Relaxed structures: Pnma SnS(100) on Fm-3m CsH(111)

2 cells of SnS(100) on 2 of CsH(111), with [001] along [1-10]; the film is strained by +0.9% and −2.4% in the plane and +0.7% along its normal. The learned potential PET-MAD placed the film on the substrate, for up to three pairs of terminations. DFT then relaxed up to 6 Å on each side of the interface, with the rest of the substrate held and the rest of the film rigid, and the same atoms of each slab alone.

The interface (10 Cs, 10 H, 16 S and 16 Sn atoms), relaxed in r2SCAN+rVV10:
52
Lattice="-2.2326 3.8669 0 -6.6977 -3.8669 0 0 0 53.76" pbc="T T F"
Cs -7 1.075 6.6
H -4.762 -0.211 7.944
H -6.547 -3.766 8.421
Cs -4.405 2.602 9.719
Cs -6.735 -1.309 10.199
H -2.314 1.231 11.761
H -6.638 1.322 11.845
Cs -4.465 0 13.61
Cs 0 0 13.61
H -6.698 -1.289 15.433
H -2.233 -1.289 15.433
Cs -4.465 -2.578 17.256
Cs -2.233 1.289 17.256
H -4.501 -0.032 18.997
H -8.842 0.019 19.071
Cs -4.414 2.58 20.649
Cs -6.655 -1.336 21.115
H -2.321 1.234 22.335
H -6.323 1.332 22.833
Cs -4.039 0.022 24.159
Sn -6.435 0.543 27.326
Sn -3.051 2.488 27.33
S -6.738 -2.764 27.69
S -3.38 -0.84 27.691
S -6.176 0.137 29.885
S -2.826 2.069 29.883
Sn -6.968 -2.353 30.272
Sn -3.627 -0.416 30.271
Sn -4.732 -2.355 32.946
Sn -1.384 -0.422 32.946
S -7.768 -0.974 33.293
S -4.42 0.96 33.293
S -4.977 -1.942 35.545
S -1.628 -0.008 35.545
Sn -7.524 -1.392 35.894
Sn -4.175 0.542 35.894
Sn -6.408 0.55 38.56
Sn -3.059 2.483 38.56
S -6.717 -2.763 38.914
S -3.369 -0.83 38.914
S -6.16 0.135 41.158
S -2.811 2.069 41.158
Sn -6.966 -2.348 41.512
Sn -3.617 -0.414 41.512
Sn -4.764 -2.297 44.22
Sn -1.415 -0.363 44.22
S -7.793 -0.912 44.576
S -4.445 1.021 44.576
S -5.007 -1.869 46.775
S -1.658 0.065 46.775
Sn -7.56 -1.318 47.149
Sn -4.211 0.615 47.149

The slab of Fm-3m CsH(111) alone (10 Cs and 10 H atoms), relaxed in r2SCAN+rVV10:
20
Lattice="-2.2326 3.8669 0 -6.6977 -3.8669 0 0 0 30.72" pbc="T T F"
Cs -7 1.075 6.52
H -4.762 -0.211 7.863
H -6.547 -3.766 8.341
Cs -4.405 2.602 9.638
Cs -6.735 -1.309 10.118
H -2.314 1.231 11.68
H -6.638 1.322 11.764
Cs -4.465 0 13.53
Cs 0 0 13.53
H -6.698 -1.289 15.352
H -2.233 -1.289 15.352
Cs -4.465 -2.578 17.175
Cs -2.233 1.289 17.175
H -8.855 0.035 19.036
H -4.521 -0.028 18.964
Cs -2.201 -1.262 20.606
Cs -6.72 -1.319 21.024
H -2.356 1.234 22.394
H -6.392 1.449 22.848
Cs -4.181 0.147 24.145

The strained slab of Pnma SnS(100) alone (16 S and 16 Sn atoms), relaxed in r2SCAN+rVV10:
32
Lattice="-2.2326 3.8669 0 -6.6977 -3.8669 0 0 0 33.6" pbc="T T F"
Sn -6.384 0.527 6.891
Sn -3.035 2.46 6.891
S -6.701 -2.79 7.265
S -3.352 -0.857 7.265
S -6.149 0.119 9.45
S -2.801 2.053 9.45
Sn -6.945 -2.368 9.826
Sn -3.597 -0.434 9.826
Sn -4.73 -2.326 12.514
Sn -1.381 -0.392 12.514
S -7.766 -0.944 12.861
S -4.418 0.99 12.861
S -4.975 -1.912 15.113
S -1.626 0.021 15.113
Sn -7.522 -1.362 15.462
Sn -4.173 0.572 15.462
Sn -6.406 0.58 18.128
Sn -3.057 2.513 18.128
S -6.715 -2.733 18.482
S -3.366 -0.8 18.482
S -6.158 0.165 20.727
S -2.809 2.099 20.727
Sn -6.964 -2.318 21.081
Sn -3.615 -0.385 21.081
Sn -4.762 -2.267 23.788
Sn -1.413 -0.334 23.788
S -7.791 -0.883 24.144
S -4.443 1.051 24.144
S -5.005 -1.839 26.343
S -1.656 0.095 26.343
Sn -7.558 -1.288 26.717
Sn -4.209 0.645 26.717
